Relaxed surfaces of Te4PbBi (R-3m)

Miller indices refer to the conventional cell with roughly a = 4.4 Å, c = 75.3 Å. A slab's termination, or an adsorbate's site, needn't be the most stable one. Unless it was free, the lattice is the bulk crystal's, which may come from another functional.

A (0001) slab (2 Bi, 2 Pb and 8 Te atoms), relaxed in r2SCAN with the first 6 atoms held:
12
Lattice="4.4348 0 0 -2.2174 3.8407 0 0 0 36.4856" pbc="T T F"
Te 0 0 13.89
Bi 0 2.56 15.577
Te 2.217 1.28 17.629
Pb 0 0 19.594
Te 0 2.56 21.573
Pb 2.217 1.28 23.552
Te 0 0 7.314
Te 2.217 1.28 9.017
Te 0 2.56 10.739
Te 0 0 25.498
Bi 0 2.56 27.561
Te 2.217 1.28 29.232

A (1 0 -1 13) slab (16 Bi, 16 Pb and 64 Te atoms), relaxed in r2SCAN with the first 46 atoms held:
96
Lattice="8.8697 0 0 -2.2174 30.2468 0 0 0 27.288" pbc="T T F"
Te 0 6.341 11.631
Te 4.435 6.341 11.631
Bi 2.217 26.8 11.948
Bi 6.652 26.8 11.948
Te 0 10.447 11.992
Te 4.435 10.447 11.992
Te 0 19.68 12.04
Te 4.435 19.68 12.04
Pb 2.217 22.037 12.021
Pb 6.652 22.037 12.021
Te 0 24.383 12.008
Te 4.435 24.383 12.008
Bi 2.217 12.56 12.133
Bi 6.652 12.56 12.133
Te 0 14.978 12.073
Te 4.435 14.978 12.073
Pb 2.217 17.324 12.06
Pb 6.652 17.324 12.06
Te 0 28.913 12.089
Te 4.435 28.913 12.089
Te 2.217 2.773 12.449
Te 6.652 2.773 12.449
Te 2.217 5.614 13.644
Te 6.652 5.614 13.644
Te 2.217 8.454 14.838
Te 6.652 8.454 14.838
Te 2.217 12.561 15.199
Te 6.652 12.561 15.199
Te 2.217 21.794 15.247
Te 6.652 21.794 15.247
Pb 0 24.15 15.228
Pb 4.435 24.15 15.228
Te 2.217 26.496 15.215
Te 6.652 26.496 15.215
Bi 0 28.914 15.155
Bi 4.435 28.914 15.155
Te 0 0.78 15.296
Te 4.435 0.78 15.296
Bi 0 14.674 15.34
Bi 4.435 14.674 15.34
Te 2.217 17.091 15.28
Te 6.652 17.091 15.28
Pb 0 19.437 15.267
Pb 4.435 19.437 15.267
Te 0 4.886 15.656
Te 4.435 4.886 15.656
Te 2.218 1.489 8.122
Te 2.218 4.316 8.544
Te 6.651 4.336 8.62
Te 2.218 8.19 8.947
Te 2.217 12.765 8.938
Te 6.652 12.75 8.903
Te 2.216 17.435 8.949
Te 2.219 22.141 8.87
Te 6.652 22.14 8.87
Te 6.652 8.208 9.004
Bi -0.008 10.134 9.039
Bi 4.444 10.135 9.039
Pb -0.002 14.86 8.99
Pb 4.436 14.859 8.99
Te 6.651 17.438 8.951
Pb -0.003 19.626 8.975
Pb 4.431 19.625 8.975
Te 2.216 26.622 8.958
Te 6.655 26.622 8.958
Bi -0.003 24.435 9.062
Bi 4.432 24.439 9.062
Te -0.018 0.704 9.503
Te 4.452 0.704 9.508
Te -0.143 3.605 10.516
Te 4.571 3.604 10.521
Te 0.143 7.623 16.772
Te 4.298 7.623 16.767
Te 0.018 10.523 17.785
Te 4.418 10.523 17.78
Bi 0.008 1.093 18.249
Bi 4.426 1.092 18.249
Bi 2.22 17.035 18.226
Bi 6.655 17.039 18.226
Te 2.218 3.019 18.284
Te 6.652 3.037 18.341
Te -0.002 14.852 18.33
Te 4.436 14.852 18.33
Pb 2.221 21.849 18.313
Pb 6.655 21.848 18.313
Te 0.001 24.035 18.337
Te 4.436 24.039 18.339
Pb 2.216 26.615 18.298
Pb 6.655 26.614 18.298
Te 4.436 28.709 18.35
Te 0 19.334 18.418
Te 4.433 19.333 18.418
Te 0.001 28.723 18.385
Te 2.219 6.891 18.668
Te 6.652 6.911 18.744
Te 6.652 9.738 19.166

A (1 0 -1 16) slab (8 Bi, 8 Pb and 32 Te atoms), relaxed in r2SCAN with the first 24 atoms held:
48
Lattice="4.4348 0 0 0 32.5186 0 0 0 27.5577" pbc="T T F"
Te 0 12.68 11.425
Te 0 16.802 11.379
Bi 2.217 10.564 11.493
Te 0 8.164 11.791
Pb 2.217 5.831 12.035
Te 0 3.487 12.287
Te 0 19.747 12.287
Pb 2.217 1.144 12.539
Te 0 31.33 12.783
Te 0 26.813 13.15
Bi 2.217 28.93 13.081
Te 0 22.691 13.196
Te 2.217 15.099 14.408
Te 2.217 19.221 14.362
Bi 0 12.983 14.476
Te 2.217 10.583 14.774
Pb 0 8.25 15.018
Te 2.217 5.907 15.27
Te 2.217 22.166 15.27
Pb 0 3.563 15.522
Te 2.217 1.23 15.766
Te 2.217 29.233 16.132
Bi 0 31.349 16.064
Te 2.217 25.111 16.179
Te 0 18.247 7.404
Te 2.217 10.078 8.537
Te 2.217 5.614 8.891
Bi 0 7.92 8.855
Pb 0 3.12 9.242
Te 2.217 17.725 9.277
Te 2.217 0.942 9.434
Pb 0 30.883 9.731
Te 2.217 28.786 9.858
Te 2.217 20.387 10.183
Bi 0 26.184 10.255
Te 2.217 24.252 10.406
Te 0 17.661 17.152
Bi 2.217 15.729 17.303
Te 0 21.526 17.375
Te 0 13.126 17.7
Pb 2.217 11.029 17.827
Te 0 8.452 18.124
Pb 2.217 6.274 18.316
Te 0 24.188 18.28
Bi 2.217 1.474 18.703
Te 0 3.78 18.667
Te 0 31.835 19.021
Te 2.217 23.666 20.154

A (1 0 -1 10) slab (8 Bi, 8 Pb and 32 Te atoms), relaxed in r2SCAN with the first 20 atoms held:
48
Lattice="4.4348 0 0 0 28.3157 0 0 0 28.5715" pbc="T T F"
Bi 0 9.076 11.858
Te 2.217 11.485 12.072
Pb 0 13.817 12.326
Te 0 2.003 12.573
Te 2.217 16.16 12.573
Pb 0 18.504 12.82
Te 2.217 20.836 13.073
Bi 0 23.245 13.288
Te 2.217 25.328 13.667
Te 0 4.69 14.081
Te 2.217 1.052 14.49
Te 0 8.729 14.905
Bi 2.217 10.812 15.284
Te 0 13.221 15.498
Pb 2.217 15.553 15.751
Te 2.217 3.739 15.999
Te 0 17.897 15.999
Pb 2.217 20.241 16.246
Te 0 22.573 16.499
Bi 2.217 24.981 16.713
Te 0 1.209 7.461
Te 0 5.063 8.32
Bi 2.217 6.973 8.647
Te 0 9.601 8.686
Pb 2.217 11.687 8.994
Te 2.217 0.596 9.298
Te 0 14.261 9.251
Pb 2.217 16.446 9.52
Te 0 18.948 9.701
Bi 2.217 21.221 10.152
Te 0 23.402 10.294
Te 2.217 3.092 10.704
Te 0 27.728 11.233
Te 2.217 6.971 11.638
Te 0 27.086 16.933
Te 2.217 6.329 17.338
Te 0 2.649 17.868
Te 2.217 10.655 18.277
Bi 0 12.836 18.419
Te 2.217 15.109 18.87
Pb 0 17.611 19.052
Te 0 5.145 19.273
Te 2.217 19.796 19.32
Pb 0 22.37 19.578
Te 2.217 24.456 19.885
Bi 0 27.084 19.924
Te 2.217 0.678 20.251
Te 2.217 4.533 21.11
